Relaxed structures: amorphous C71H15Si14 at 2.812 g/cm³

A learned potential made each cell by melting and quenching, and DFT then relaxed it at 0 K.

A cell of the glass, at a fixed density (C77H16Si15), relaxed in r2SCAN+rVV10:
108
Lattice="9.3003 0 0 0 9.3003 0 0 0 9.3003" pbc="T T T"
C 1.376 0.77 0.138
C 3.722 5.557 0.079
C 5.371 1.26 0.205
C 7.423 6.219 0.188
H 3.352 2.478 0.339
Si 7.513 2.863 0.276
C 5.654 2.675 0.366
C 6.076 5.773 0.589
C 2.336 9.25 0.58
C 2.028 7.879 0.662
H 5.375 8.073 0.708
C 1.362 2.023 0.893
H 1.311 4.185 0.912
C 0.981 5.228 0.974
C 2.809 2.151 1.214
Si 8.218 0.883 1.269
Si 8.373 4.875 1.288
C 4.784 0.66 1.438
C 3.238 0.708 1.491
C 3.434 5.917 1.515
Si 7.852 7.312 1.662
C 5.41 8.6 1.666
C 5.468 2.952 1.764
C 2.517 7.138 1.787
H 2.966 2.861 2.004
C 1.944 5.77 2.027
H 9.26 7.522 2.041
C 5.847 5.482 2.085
C 6.926 8.842 2.099
C 0.535 1.524 2.157
C 5.054 1.754 2.446
C 5.377 4.097 2.439
C 7.305 5.831 2.597
C 4.561 6.205 2.594
C 2.773 0.196 2.846
H 8.88 3.926 2.796
C 4.692 7.744 2.781
C 3.096 8.006 2.928
C 1.282 0.562 3.067
Si 0.489 2.855 3.414
C 1.739 5.27 3.443
C 4.41 1.903 3.631
C 2.088 3.767 3.744
C 6.825 8.818 3.67
Si 4.02 3.74 3.752
C 3.546 0.829 3.984
C 4.072 5.619 4.013
C 7.792 5.97 3.992
C 5.576 7.999 3.95
H 6.698 3.58 4.09
C 0.782 0.125 4.272
C 2.541 7.516 4.251
Si 0.106 5.254 4.411
C 2.642 6.035 4.4
Si 7.114 1.095 4.68
C 8.65 2.133 4.71
Si 7.924 7.642 4.818
Si 6.711 4.806 4.894
C 1.41 8.254 4.89
C 5.015 5.899 5.131
C 5.541 7.254 5.084
C 3.633 0.235 5.21
C 9.024 0.756 5.169
C 2.927 8.282 5.504
C 0.379 7.58 5.745
C 2.14 5.611 5.808
H 1.855 2.286 5.882
Si 8.748 3.568 5.868
Si 2.339 3.694 5.88
C 5.764 1.594 6.008
C 4.254 3.814 6.032
C 0.685 6.122 5.953
C 6.532 7.553 6.095
C 4.576 0.675 6.156
C 5.388 3.057 6.229
H 6.452 8.594 6.415
C 4.463 5.33 6.459
C 0.208 0.588 6.589
H 1.305 0.678 6.578
C 3.217 7.555 6.77
C 3.083 6.041 6.891
C 0.007 8.428 6.934
Si 6.76 3.919 7.151
C 4.533 0.145 7.42
C 6.481 1.358 7.361
C 6.407 6.734 7.368
Si 9.203 5.399 7.482
C 5.537 5.479 7.521
C 3.838 8.264 7.736
C 9.073 1.485 7.754
C 7.645 2.116 7.754
C 2.389 3.842 7.901
C 8.264 7.938 7.91
C 7.729 6.541 8.042
H 5.926 7.454 8.046
H 3.284 3.26 8.13
C 5.537 0.788 8.225
H 7.502 8.658 8.209
C 2.605 5.365 8.312
C 0.276 8.304 8.419
Si 0.932 2.866 8.558
H 9.107 3.849 8.716
H 4.028 7.796 8.689
C 1.191 5.873 8.859
C 0.078 0.391 8.972
H 5.115 3.336 8.982
C 5.046 5.532 8.955
C 1.163 7.359 9.063

A cell of the glass, at a fixed density (C78H16Si16), relaxed in r2SCAN+rVV10:
110
Lattice="9.3907 0 0 0 9.3907 0 0 0 9.3907" pbc="T T T"
C 6.903 0.401 0.213
Si 2.249 5.168 0.288
H 2.221 2.218 0.444
C 4.907 2.605 0.506
C 9.029 6.353 0.529
Si 3.806 8.03 0.54
C 5.757 9.07 0.508
C 7.081 3.681 0.587
C 9.119 1.341 0.736
C 4.174 1.384 0.811
C 6.576 6.792 0.886
Si 8.869 3.276 0.96
H 6.129 5.82 1.114
C 7.904 0.617 1.239
C 6.056 2.927 1.214
H 3.251 4.614 1.199
C 1.012 6.31 1.182
H 0.63 1.063 1.25
C 8.003 6.823 1.307
C 5.608 7.857 1.405
H 5.503 0.619 1.902
C 3.428 1.284 1.954
C 1.321 7.489 2.029
C 2.66 8.213 2.083
C 2.403 0.317 2.246
H 7.333 4.795 2.345
Si 0.617 4.852 2.433
C 7.462 0.474 2.568
C 8.334 7.359 2.585
C 3.509 2.49 2.719
C 6.042 2.492 2.663
C 5.124 7.586 2.735
C 0.247 8.002 2.706
C 6.027 0.893 2.769
H 8.091 2.853 2.776
C 1.312 0.785 2.964
C 2.339 3.014 3.111
C 4.746 3.098 3.249
C 4.589 4.595 3.274
C 3.748 7.866 3.286
C 1.248 2.148 3.363
C 7.212 3.051 3.433
C 7.121 4.563 3.411
C 2.154 4.404 3.468
C 3.36 5.203 3.492
C 0.304 9.241 3.506
C 5.834 5.253 3.65
C 6.019 6.813 3.574
C 7.397 7.393 3.654
C 8.258 0.297 3.853
C 5.199 0.456 3.917
Si 8.516 5.526 4.127
C 4.013 9.117 4.113
C 3.275 6.585 4.201
C 0.43 2.635 4.407
Si 8.11 1.974 4.733
C 7.638 8.475 4.725
C 4.932 2.698 4.852
C 5.634 6.161 4.851
C 2.99 0.169 5.008
C 5.521 1.366 4.976
Si 1.075 4.305 5.12
Si 1.215 8.999 5.165
H 5.546 3.487 5.293
C 4.246 6.193 5.262
Si 1.618 6.755 5.36
C 3.657 2.572 5.516
C 2.85 1.459 5.579
Si 8.64 7.102 5.771
C 6.573 8.789 5.79
C 6.099 0.757 6.018
Si 1.003 1.694 6.175
C 4.005 5.378 6.429
C 8.404 2.132 6.533
Si 2.918 3.845 6.494
Si 6.621 6.126 6.534
H 4.038 8.263 6.483
Si 8.635 3.969 6.702
C 6.031 7.899 6.672
C 5.238 5.02 7.091
H 5.537 2.225 7.34
C 4.744 8.301 7.332
H 3.76 0.837 7.403
C 5.829 1.183 7.415
C 1.569 7.196 7.352
C 0.095 6.872 7.544
H 2.413 9.249 7.535
C 8.163 1.495 7.824
C 4.625 0.357 7.852
C 7.7 5.144 7.943
Si 2.987 6.185 7.854
C 1.157 1.932 8.042
C 8.862 8.141 8.002
C 1.726 8.572 8.025
H 7.798 8.212 8.133
C 3.254 3.164 8.191
C 5.467 4.244 8.206
C 0.349 9.109 8.241
C 6.989 1.06 8.321
C 4.287 7.282 8.356
C 8.949 5.801 8.537
C 0.016 1.15 8.619
Si 0.558 4.13 8.559
H 5.052 6.566 8.626
C 2.243 2.349 8.763
C 4.516 3.337 8.765
C 6.792 4.316 8.755
H 2.117 8.452 9.071
H 6.596 6.866 9.193
C 4.459 0.235 9.341

A cell of the glass, at a fixed density (C82H18Si16), relaxed in r2SCAN+rVV10:
116
Lattice="9.5011 0 0 0 9.5011 0 0 0 9.5011" pbc="T T T"
Si 6.155 8.963 0.023
C 1.966 0.585 0.105
C 0.965 7.154 0.099
C 0.372 8.383 0.058
C 7.92 4.427 0.21
H 0.616 3.466 0.331
C 2.828 5.628 0.329
H 7.774 7.077 0.333
C 8.583 0.909 0.366
C 3.194 2.873 0.509
C 7.638 3.001 0.453
C 7.521 8.007 0.829
C 4.62 2.563 0.853
Si 3.177 8.75 0.865
H 1.344 0.905 0.955
C 8.803 8.962 0.985
C 0.7 6.148 1.121
C 8.659 2.172 1.227
C 0.397 3.011 1.29
C 4.875 9.23 1.251
C 1.84 5.412 1.365
C 7.917 5.099 1.515
Si 5.277 4.123 1.62
Si 4.372 6.415 1.554
H 0.078 3.841 1.923
C 8.977 5.972 1.904
Si 2.064 2.758 1.975
Si 4.734 1.242 2.084
C 6.843 7.947 2.16
C 6.801 4.888 2.268
C 2.336 4.557 2.516
C 3.887 4.917 2.63
C 8.92 9.034 2.624
C 8.345 1.932 2.714
H 7.299 1.608 2.824
C 5.805 7.08 2.779
Si 2.116 7.651 2.834
C 7.496 8.779 3.039
C 8.896 6.636 3.089
C 0.23 7.849 3.206
C 9.27 0.859 3.341
H 8.396 2.882 3.254
C 6.555 5.797 3.398
Si 1.667 1.016 3.537
C 1.655 4.943 3.798
C 5.072 7.78 3.831
C 7.879 6.12 3.98
C 4.258 4.945 4.066
C 2.086 6.226 4.235
C 6.861 9.274 4.173
Si 4.411 1.876 4.259
C 2.161 8.856 4.254
C 5.497 9.012 4.3
H 0.226 3.486 4.421
H 3.975 3.977 4.479
C 5.685 5.201 4.496
C 0.78 8.161 4.588
C 1.071 4.082 4.778
C 3.46 5.969 4.797
C 8.945 0.746 4.889
Si 2.328 2.6 4.98
C 5.878 2.71 5.003
C 6.362 3.988 5.023
C 4.391 7.115 4.989
C 8.3 5.457 5.086
C 4.656 0.284 5.243
C 7.496 0.572 5.243
C 1.151 6.853 5.271
H 9.333 1.651 5.362
C 7.615 4.3 5.608
C 5.548 6.31 5.578
C 0.032 8.988 5.551
H 6.459 6.88 5.706
C 6.571 1.664 5.815
H 3.299 5.583 5.805
Si 3.417 8.499 5.793
C 9.476 5.955 5.854
C 0.734 4.61 6.256
C 5.503 0.746 6.404
C 8.568 8.233 6.411
H 2.258 0.582 6.481
C 8.181 3.369 6.504
H 5.274 5.892 6.544
C 1.859 7.324 6.522
Si 3.61 3.134 6.731
C 7.589 9.297 6.688
C 8.677 6.925 6.765
C 7.354 2.237 6.945
Si 1.295 9.025 6.931
C 9.443 3.46 6.964
H 4.716 4.228 6.973
C 6.19 9.094 6.963
C 1.775 4.981 7.241
C 2.017 6.307 7.501
H 7.982 6.489 7.48
H 6.608 2.731 7.55
C 7.926 0.987 7.704
C 3.963 8.722 7.745
C 0.483 2.418 7.843
C 5.423 8.306 7.788
Si 4.254 1.268 7.897
C 2.368 3.933 8.008
C 1.767 2.635 8.213
C 9.317 1.128 8.423
C 0.893 9.473 8.649
Si 5.037 4.41 8.784
Si 5.042 6.776 8.826
C 3.423 7.753 8.821
C 2.29 6.73 8.879
C 2.662 1.797 9.018
C 5.336 2.468 9.012
C 7.245 0.891 9.127
H 7.153 4.88 9.05
C 3.222 4.261 9.188
H 8.863 4.556 9.171
C 6.708 2.213 9.394

A cell of the glass, at a fixed density (C77H16Si15), relaxed in r2SCAN+rVV10:
108
Lattice="9.3003 0 0 0 9.3003 0 0 0 9.3003" pbc="T T T"
C 7.194 3.499 0.227
Si 5.275 3.961 0.32
C 7.695 7.638 0.337
C 0.113 9.141 0.649
C 2.746 5.689 0.696
C 1.478 0.01 0.831
H 5.989 1.772 0.816
Si 7.311 5.301 0.805
H 4.034 1.666 0.935
C 4.987 7.137 0.86
C 8.479 0.727 1.172
Si 1.135 6.451 1.194
C 3.72 6.681 1.234
C 0.182 4.146 1.325
C 6.98 8.3 1.319
C 8.98 1.963 1.403
C 7.214 0.327 1.511
C 8.236 3.192 1.469
Si 3.075 4.044 1.488
H 5.181 0.51 1.689
C 1.873 1.006 1.706
C 6.033 1.161 1.715
C 1.005 2.088 1.721
C 8.987 5.499 1.746
C 5.764 7.782 1.821
C 1.333 3.456 2.116
H 3.651 0.091 2.342
H 3.64 1.861 2.473
C 3.296 7.141 2.462
C 3.03 0.946 2.578
C 7.539 3.35 2.847
C 1.864 7.035 2.796
Si 6.485 5.045 2.877
Si 5.927 2.402 3.052
C 8.788 5.657 3.202
C 5.464 7.941 3.179
H 0.415 9.197 3.179
Si 4.473 4.152 3.314
H 1.512 7.942 3.276
H 2.483 5.116 3.445
C 4.198 7.435 3.475
C 7.585 6.301 3.625
C 1.815 5.902 3.837
C 2.706 0.966 4.049
Si 0.944 3.193 3.982
C 0.261 0.403 4.132
C 8.286 1.19 4.099
C 8.361 2.754 4.072
C 0.474 5.334 4.145
C 7.085 0.605 4.286
C 6.437 8.406 4.298
C 7.531 7.397 4.435
C 1.387 1.366 4.535
C 6.063 1.565 4.748
C 3.744 0.775 4.815
C 3.734 7.124 4.77
H 2.078 3.716 4.871
C 2.519 6.462 5.008
C 4.98 0.657 5.187
C 7.655 3.395 5.237
C 0.098 8.79 5.34
Si 5.135 3.981 5.503
C 9.285 5.264 5.5
C 8.448 7.83 5.483
C 5.604 8.608 5.583
C 6.461 2.66 5.742
C 8.032 4.612 5.772
C 4.451 7.698 5.797
C 1.403 1.237 6.056
C 1.905 6.496 6.246
C 0.667 0.142 6.438
H 8.054 0.862 6.457
Si 3.253 3.336 6.542
C 0.625 5.921 6.514
C 5.81 5.237 6.563
C 7.175 5.317 6.689
C 7.679 7.644 6.727
H 9.085 2.716 6.847
C 2.158 2.019 6.887
C 3.724 7.926 6.925
C 6.545 8.645 6.88
H 4.437 0.541 7.134
C 7.265 0.723 7.175
C 2.495 7.35 7.193
C 6.585 2.121 7.303
H 0.448 9.194 7.459
C 7.78 6.385 7.56
C 4.283 8.928 7.763
C 8.913 2.809 7.914
C 9.263 6.013 7.853
Si 4.889 2.404 8.048
Si 4.837 5.637 7.974
H 7.743 0.521 8.13
C 5.662 8.467 8.132
C 7.494 2.911 8.228
H 0.045 1.892 8.344
Si 2.754 4.869 8.284
C 1.831 7.719 8.345
Si 2.43 2.51 8.663
Si 0.494 4.274 8.654
C 0.593 7.091 8.741
C 5.581 7.084 8.781
C 3.489 0.082 8.856
C 7.032 6.594 8.874
H 6.033 9.165 8.873
C 3.85 1.403 9.222
C 2.347 8.706 9.2
C 8.944 8.033 9.291

A cell of the glass, at a fixed density (C82H18Si16), relaxed in r2SCAN+rVV10:
116
Lattice="9.5011 0 0 0 9.5011 0 0 0 9.5011" pbc="T T T"
Si 6.615 4.073 0.012
C 3.412 2.758 0.073
Si 4.601 0.047 0.316
C 6.489 0.285 0.265
Si 0.832 2.459 0.599
Si 7.606 8.374 0.736
C 1.315 5.166 0.792
H 3.723 6.105 0.843
C 0.84 0.614 0.856
Si 8.157 5.479 0.949
C 3.534 3.754 0.953
C 0.633 7.442 1.237
Si 7 1.725 1.276
C 6.855 6.86 1.277
C 2.486 4.694 1.522
C 6 3.282 1.633
C 0.362 5.985 1.596
C 1.924 7.962 1.726
C 4.679 3.9 1.818
C 3.371 5.901 1.858
C 1.777 9.411 1.868
C 9.113 8.321 2.008
C 0.269 0.131 2.134
H 3.028 1.669 2.228
C 2.983 7.294 2.201
C 2.933 0.607 2.392
C 1.028 2.92 2.381
H 6.348 8.962 2.423
C 4.535 5.254 2.529
C 7.606 4.905 2.648
C 2.02 3.851 2.672
C 6.895 6.379 2.698
H 5.088 1.558 2.771
C 6.706 3.742 2.885
C 7.578 1.211 3.014
C 3.902 8.017 3.043
C 0.301 5.758 3.089
C 3.882 9.451 3.121
C 6.48 0.042 3.341
C 9.134 0.864 3.264
C 5.525 6.09 3.281
C 4.303 4.037 3.366
C 5.103 0.758 3.518
C 0.566 2.095 3.486
C 8.76 4.907 3.542
C 8.971 7.896 3.524
C 7.279 2.548 3.716
C 2.988 3.563 3.653
C 4.839 7.324 3.712
C 7.628 7.252 3.798
H 1.586 7.245 4.034
C 5.633 3.954 4.092
C 0.584 6.834 4.055
Si 8.849 3.311 4.38
C 6.79 8.316 4.39
C 9.123 9.272 4.381
C 1.496 1.977 4.621
C 2.757 2.559 4.587
C 5.972 5.357 4.553
C 6.129 2.66 4.742
H 1.747 8.948 4.793
C 5.118 1.51 4.866
C 5.511 7.747 4.931
Si 7.838 5.927 5.144
C 0.819 9.282 5.278
C 3.792 2.029 5.437
C 0.19 6.326 5.445
C 5.524 6.34 5.626
H 0.8 5.443 5.669
Si 7.597 9.396 5.659
C 1.064 1.169 5.754
C 5.718 0.558 5.883
H 4.339 4.029 5.862
C 5.033 8.748 5.908
H 0.667 8.635 6.137
C 4.173 6.115 6.179
H 0.387 7.026 6.244
Si 9.186 2.39 6.424
Si 6.863 2.574 6.45
C 3.845 4.802 6.422
H 1.814 1.122 6.53
C 3.804 8.511 6.643
C 6.626 6.166 6.671
C 3.399 7.122 6.749
C 3.599 2.156 6.812
H 1.569 2.97 6.811
H 3.114 9.316 6.831
C 5.833 1.244 7.246
C 2.848 4.437 7.298
Si 6.283 4.469 7.34
C 2.489 3.012 7.402
C 7.839 9.202 7.647
C 4.555 1.74 7.71
C 2.413 6.767 7.673
H 1.751 8.735 7.707
Si 8.514 4.173 7.828
Si 5.272 8.346 7.815
C 6.574 7.016 7.936
C 2.163 5.434 7.965
C 6.481 0.258 8.187
C 7.812 7.796 8.295
C 8.867 0.527 8.382
C 1.882 7.927 8.427
C 9.293 5.719 8.527
C 9.041 7.08 8.483
H 2.203 1.382 8.647
C 2.194 2.471 8.813
C 1.125 5.286 8.972
C 4.483 1.909 9.14
Si 8.407 2.272 9.065
H 4.38 6.565 9.132
H 2.675 8.289 9.094
C 0.571 7.901 9.177
C 0.221 9.38 9.235
H 5.453 2.31 9.418
Si 5.79 6.207 9.447
